Relaxed surfaces of K2ReO4 (I4/mmm)

Miller indices refer to the conventional cell with roughly a = 3.9 Å, c = 13.2 Å. A slab's termination, or an adsorbate's site, needn't be the most stable one. Unless it was free, the lattice is the bulk crystal's, which may come from another functional.

A (001) slab (8 K, 16 O and 4 Re atoms), relaxed in r2SCAN:
28
Lattice="5.5502 0 0 0 5.5502 0 0 0 26.1826" pbc="T T F"
K 0 0 7.79
K 2.775 2.775 7.79
O 2.775 0 7.956
O 0 2.775 7.956
Re 2.775 0 9.78
O 1.388 1.388 9.781
O 4.163 1.388 9.781
Re 0 2.775 9.78
O 1.388 4.163 9.781
O 4.163 4.163 9.781
O 2.775 0 11.61
O 0 2.775 11.61
K 0 0 11.795
K 2.775 2.775 11.795
K 2.775 0 14.388
K 0 2.775 14.388
O 0 0 14.573
O 2.775 2.775 14.573
Re 0 0 16.403
O 1.388 1.388 16.402
O 4.163 1.388 16.402
Re 2.775 2.775 16.403
O 1.388 4.163 16.402
O 4.163 4.163 16.402
O 0 0 18.227
O 2.775 2.775 18.227
K 2.775 0 18.393
K 0 2.775 18.393
